Relaxed point defects in Lu2SeS2 (C2/c)

Each is one defect in a periodic cell, named by the atoms that it adds and removes. Nearby atoms may have rearranged, and its site needn't be the most stable one. Unless it was free, the lattice is the bulk crystal's, which may come from another functional.

One Lu vacancy (Lu19S20Se10, charge -3), loosely relaxed in r2SCAN+rVV10:
49
Lattice="4.1367 6.7791 -6.127 -11.7715 0 -0.0067 1.749 10.1686 6.1304" pbc="T T T"
Se -2.822 7.217 -4.658
S 1.343 7.37 -4.664
S -6.856 7.456 -4.624
Lu -4.829 8.582 -3.344
Lu 1.06 5.162 -3.118
Lu 3.065 8.471 -2.877
Lu -2.8 5.063 -2.802
Lu -2.802 11.723 -2.829
S -6.627 2.733 -1.551
S -3.081 2.723 -1.56
S -0.828 6.129 -1.603
S -8.89 6.241 -1.617
S -0.741 12.894 -1.55
Se 1.136 2.942 -1.512
Se -4.883 6.326 -1.523
S -6.628 9.515 -1.542
S -3.042 9.454 -1.478
Se 1.03 9.738 -1.509
S 2.801 12.914 -1.494
Se -4.808 13.121 -1.507
Lu -0.949 1.781 -0.266
Lu -7.097 5.02 -0.267
Lu -6.899 11.81 -0.288
Lu -1.009 15.182 -0.278
Lu -0.946 8.276 -0.225
Lu -4.826 1.76 0.283
Lu -4.873 8.486 0.256
Lu 0.997 11.925 0.282
Lu -4.89 15.328 0.266
Se -1.034 3.859 1.513
S -5.118 4.067 1.508
Se -6.938 7.2 1.546
Se -1.102 10.619 1.501
S -5.151 10.798 1.528
S 3.081 10.799 1.49
Se -6.951 13.985 1.506
S -2.825 14.219 1.502
S 0.752 14.217 1.546
S -8.668 4.031 1.572
S 0.718 7.438 1.608
S -2.831 7.452 1.562
Lu -3.038 5.091 2.764
Lu -9.045 8.493 2.767
Lu -3.12 11.921 2.791
Lu -0.981 8.426 3.313
Lu -6.964 11.807 3.331
S -7.21 9.472 4.576
S 1.016 9.569 4.61
Se -3.092 9.744 4.59

One Lu vacancy (Lu19S20Se10, charge -1), relaxed in r2SCAN+rVV10:
49
Lattice="4.1367 6.7791 -6.127 -11.7715 0 -0.0067 1.749 10.1686 6.1304" pbc="T T T"
Se -2.84 7.192 -4.683
S -6.895 7.5 -4.573
S 1.43 7.501 -4.627
Lu 0.88 5.224 -3.46
Lu -4.796 8.538 -3.288
Lu 3.148 8.762 -2.962
Lu -2.883 5.071 -2.799
Lu -2.838 11.709 -2.748
S -0.85 6.158 -1.738
S -6.558 2.718 -1.566
S -0.738 12.881 -1.573
S -3.056 2.736 -1.529
Se 1.376 3.213 -1.473
Se -4.98 6.295 -1.512
S -6.625 9.514 -1.49
Se 1.066 9.695 -1.522
S 2.793 12.922 -1.509
Se -4.818 13.196 -1.513
S -3.045 9.425 -1.439
S -9.447 5.245 -1.241
Lu -6.892 11.869 -0.32
Lu -1.034 15.172 -0.31
Lu -0.953 1.849 -0.247
Lu -0.939 8.238 -0.238
Lu -7.014 4.884 -0.139
Lu 1.008 11.883 0.247
Lu -4.851 1.727 0.274
Lu -4.869 8.462 0.291
Lu -4.891 15.384 0.254
Se -0.962 3.995 1.472
Se -7.007 7.164 1.477
Se -1.072 10.59 1.471
S -5.087 10.837 1.475
S 3.103 10.899 1.542
Se -6.954 14.045 1.482
S -2.85 14.227 1.485
S -5.132 3.999 1.572
S -2.811 7.454 1.565
S 0.748 7.453 1.602
S 0.654 14.127 1.556
S -8.659 3.977 1.676
Lu -9.021 8.542 2.741
Lu -3.08 5.147 2.763
Lu -3.036 11.907 2.773
Lu -6.795 11.794 3.245
Lu -0.933 8.442 3.313
S -7.206 9.545 4.568
Se -3.053 9.724 4.614
S 1.065 9.719 4.569

One Lu vacancy (Lu19S20Se10, charge +1), loosely relaxed in r2SCAN+rVV10:
49
Lattice="4.1367 6.7791 -6.127 -11.7715 0 -0.0067 1.749 10.1686 6.1304" pbc="T T T"
S 1.502 7.506 -4.658
S -6.836 7.478 -4.545
Se -2.41 7.278 -4.176
Lu 0.978 5.165 -3.657
Lu -4.861 8.553 -3.146
Lu 3.149 8.808 -2.999
Lu -3.017 4.852 -2.755
Lu -2.849 11.706 -2.799
S -1.098 6.651 -2.426
S -2.951 2.597 -1.594
Se 1.247 3.25 -1.577
Se 1.054 9.688 -1.551
S -0.743 12.851 -1.574
S -6.567 2.667 -1.496
Se -4.955 6.262 -1.469
S 2.805 12.907 -1.489
Se -4.807 13.177 -1.518
S -6.66 9.481 -1.442
S -3.116 9.499 -1.355
S 1.998 5.339 -1.198
Lu -6.874 11.857 -0.302
Lu -0.972 15.07 -0.323
Lu -0.839 1.791 -0.245
Lu -7.141 4.907 -0.214
Lu -0.977 8.39 -0.187
Lu -4.678 1.87 0.237
Lu 1.04 11.85 0.248
Lu -4.856 15.373 0.242
Lu -4.903 8.429 0.37
Se -0.978 4.023 1.386
S -5.14 4.089 1.504
Se -7.082 7.134 1.451
Se -1.066 10.6 1.493
S -5.13 10.803 1.522
Se -6.858 14.019 1.527
S -2.831 14.204 1.495
S -8.622 3.839 1.601
S -2.796 7.466 1.573
S 0.723 7.469 1.566
S 3.107 10.899 1.582
S 0.636 14.092 1.572
Lu -3.072 5.154 2.749
Lu -9.042 8.523 2.748
Lu -3.096 11.819 2.77
Lu -0.932 8.422 3.348
Lu -6.824 11.774 3.296
S 1.087 9.677 4.585
S -7.134 9.558 4.67
Se -3.038 9.734 4.691

One Lu vacancy (Lu19S20Se10, charge +3), relaxed in r2SCAN+rVV10:
49
Lattice="4.1367 6.7791 -6.127 -11.7715 0 -0.0067 1.749 10.1686 6.1304" pbc="T T T"
S -6.978 7.426 -4.495
S 1.361 7.485 -4.521
Se -2.569 7.146 -4.298
Lu -4.853 8.492 -3.4
Lu 1.071 5.127 -3.143
Lu -2.955 4.863 -2.752
Lu 3.069 8.273 -2.599
Lu -2.646 12.004 -2.626
S 2.954 12.687 -1.769
Se 0.966 9.815 -1.748
S -6.492 2.724 -1.609
Se -4.934 6.319 -1.557
S -6.628 9.557 -1.628
S -3.211 9.646 -1.566
S -0.576 13.03 -1.568
Se -4.914 13.187 -1.627
S -3.026 2.557 -1.543
S -9.179 6.206 -1.344
Se -10.308 2.926 -1.124
S -0.987 5.647 -1.09
Lu -1.19 8.303 -0.607
Lu -7.09 5.015 -0.367
Lu -6.81 11.793 -0.278
Lu -0.985 1.665 -0.169
Lu -0.962 15.208 -0.14
Lu 1.247 12.008 0.129
Lu -4.987 8.466 0.247
Lu -4.847 1.777 0.338
Lu -4.906 15.292 0.352
S -9.114 3.505 0.7
Se -0.888 4.488 0.869
S 0.538 8.337 1.443
Se -0.607 10.299 1.414
S -5.363 4.079 1.545
Se -7.107 7.146 1.502
S -2.818 7.605 1.492
S -5.062 10.777 1.506
S -2.794 14.043 1.457
S 3.158 10.908 1.571
Se -7.006 13.979 1.559
S 0.779 14.097 1.69
Lu -3.124 5.187 2.528
Lu -3.083 11.814 2.846
Lu -8.92 8.671 2.897
Lu -6.769 11.735 3.327
Lu -1.104 8.342 3.553
S -7.171 9.526 4.734
S 1.005 9.572 4.666
Se -3.088 9.732 4.69

One Lu vacancy (Lu19S20Se10, charge -2, atomic moments summing to 0.7 μB), loosely relaxed in r2SCAN+rVV10:
49
Lattice="4.1367 6.7791 -6.127 -11.7715 0 -0.0067 1.749 10.1686 6.1304" pbc="T T T"
Se -2.814 7.211 -4.652
S 1.358 7.449 -4.66
S -6.859 7.472 -4.629
Lu -4.817 8.578 -3.349
Lu 1.038 5.18 -3.134
Lu -2.793 5.059 -2.8
Lu 3.105 8.435 -2.831
Lu -2.827 11.73 -2.819
S -6.613 2.749 -1.568
S -3.07 2.719 -1.553
S -0.825 6.107 -1.573
S -8.899 6.213 -1.611
S -6.624 9.542 -1.556
Se 1.143 2.955 -1.504
Se -4.878 6.327 -1.529
S -3.039 9.458 -1.483
Se 1.054 9.737 -1.513
S -0.763 12.887 -1.525
S 2.8 12.9 -1.498
Se -4.821 13.126 -1.499
Lu -0.944 1.714 -0.316
Lu -7.068 5.023 -0.265
Lu -6.9 11.818 -0.273
Lu -1.012 15.199 -0.282
Lu -0.945 8.278 -0.235
Lu -4.872 8.49 0.247
Lu -4.852 1.771 0.266
Lu 1.003 11.923 0.301
Lu -4.886 15.322 0.278
Se -1.135 3.827 1.466
S -5.12 4.067 1.52
Se -6.924 7.195 1.54
Se -1.087 10.604 1.5
S -5.142 10.801 1.528
S 3.083 10.811 1.516
Se -6.974 13.998 1.512
S -2.814 14.231 1.503
S 0.757 14.229 1.536
S -8.666 4.03 1.556
S -2.834 7.45 1.556
S 0.715 7.402 1.603
Lu -3.111 5.148 2.819
Lu -9.032 8.479 2.757
Lu -3.099 11.928 2.778
Lu -0.99 8.412 3.308
Lu -6.926 11.8 3.328
S -7.219 9.484 4.582
S 1.022 9.541 4.594
Se -3.081 9.746 4.589

One Lu vacancy (Lu19S20Se10, atomic moments summing to 0.6 μB), loosely relaxed in r2SCAN+rVV10:
49
Lattice="4.1367 6.7791 -6.127 -11.7715 0 -0.0067 1.749 10.1686 6.1304" pbc="T T T"
S -6.859 7.497 -4.569
S 1.48 7.51 -4.644
Se -2.683 7.185 -4.499
Lu 0.929 5.201 -3.565
Lu -4.817 8.542 -3.222
Lu 3.164 8.803 -2.992
Lu -2.969 4.94 -2.773
Lu -2.837 11.712 -2.764
S -0.957 6.434 -2.092
S -0.734 12.877 -1.57
S -6.573 2.692 -1.523
S -3.022 2.669 -1.54
Se 1.292 3.226 -1.535
Se -4.976 6.274 -1.49
S -6.632 9.506 -1.474
Se 1.074 9.697 -1.541
S 2.804 12.913 -1.505
Se -4.811 13.186 -1.507
S -3.069 9.454 -1.405
S 2.138 5.283 -1.193
Lu -0.901 1.817 -0.256
Lu -6.883 11.863 -0.307
Lu -0.995 15.133 -0.297
Lu -7.085 4.897 -0.168
Lu -0.942 8.313 -0.208
Lu 1.024 11.866 0.243
Lu -4.781 1.78 0.278
Lu -4.883 8.45 0.322
Lu -4.871 15.379 0.252
Se -0.969 4.024 1.413
S -5.14 4.041 1.538
Se -7.037 7.154 1.47
Se -1.068 10.597 1.483
S -5.106 10.82 1.501
Se -6.905 14.038 1.504
S -2.846 14.2 1.491
S -2.8 7.46 1.561
S 0.748 7.462 1.586
S 3.106 10.896 1.564
S 0.646 14.095 1.574
S -8.648 3.924 1.655
Lu -3.079 5.155 2.752
Lu -9.022 8.533 2.757
Lu -3.066 11.856 2.782
Lu -0.931 8.431 3.324
Lu -6.81 11.79 3.267
S -7.162 9.56 4.63
S 1.077 9.695 4.576
Se -3.036 9.721 4.653

One Lu vacancy (Lu19S20Se10, charge +2, atomic moments summing to 0.7 μB), relaxed in r2SCAN+rVV10:
49
Lattice="4.1367 6.7791 -6.127 -11.7715 0 -0.0067 1.749 10.1686 6.1304" pbc="T T T"
S -6.921 7.363 -4.568
S 1.364 7.441 -4.617
Se -2.655 7.22 -4.475
Lu -4.87 8.494 -3.422
Lu 1.097 5.234 -3.11
Lu 3.09 8.484 -2.782
Lu -2.764 4.964 -2.744
Lu -2.669 11.975 -2.627
S 2.918 12.713 -1.688
S -2.978 2.574 -1.63
S -6.5 2.759 -1.604
Se -4.857 6.313 -1.559
S -6.602 9.551 -1.597
S -3.204 9.618 -1.576
Se 0.947 9.784 -1.644
Se -4.926 13.138 -1.634
S -8.978 6.321 -1.517
S -0.65 12.992 -1.481
S -0.785 5.85 -1.342
Se -10.314 3.021 -1.08
Lu -1.186 8.253 -0.598
Lu -7.078 5.056 -0.378
Lu -0.946 1.57 -0.253
Lu -6.826 11.775 -0.242
Lu -0.972 15.257 -0.159
Lu -4.957 8.451 0.241
Lu 1.216 12.007 0.191
Lu -4.791 1.835 0.303
Lu -4.884 15.227 0.358
S -9.187 3.664 0.766
Se -1.288 3.788 1.342
Se -7.088 7.15 1.515
S -2.814 7.513 1.499
S 0.516 8.34 1.456
Se -0.626 10.301 1.467
S -5.072 10.759 1.533
S -2.747 14.106 1.483
S -5.385 4.076 1.562
S 3.136 10.906 1.618
Se -6.996 13.956 1.569
S 0.84 14.177 1.617
Lu -3.197 5.16 2.67
Lu -3.093 11.891 2.831
Lu -8.941 8.635 2.89
Lu -6.788 11.755 3.357
Lu -1.161 8.332 3.536
Se -3.113 9.774 4.641
S 0.984 9.449 4.671
S -7.204 9.512 4.694
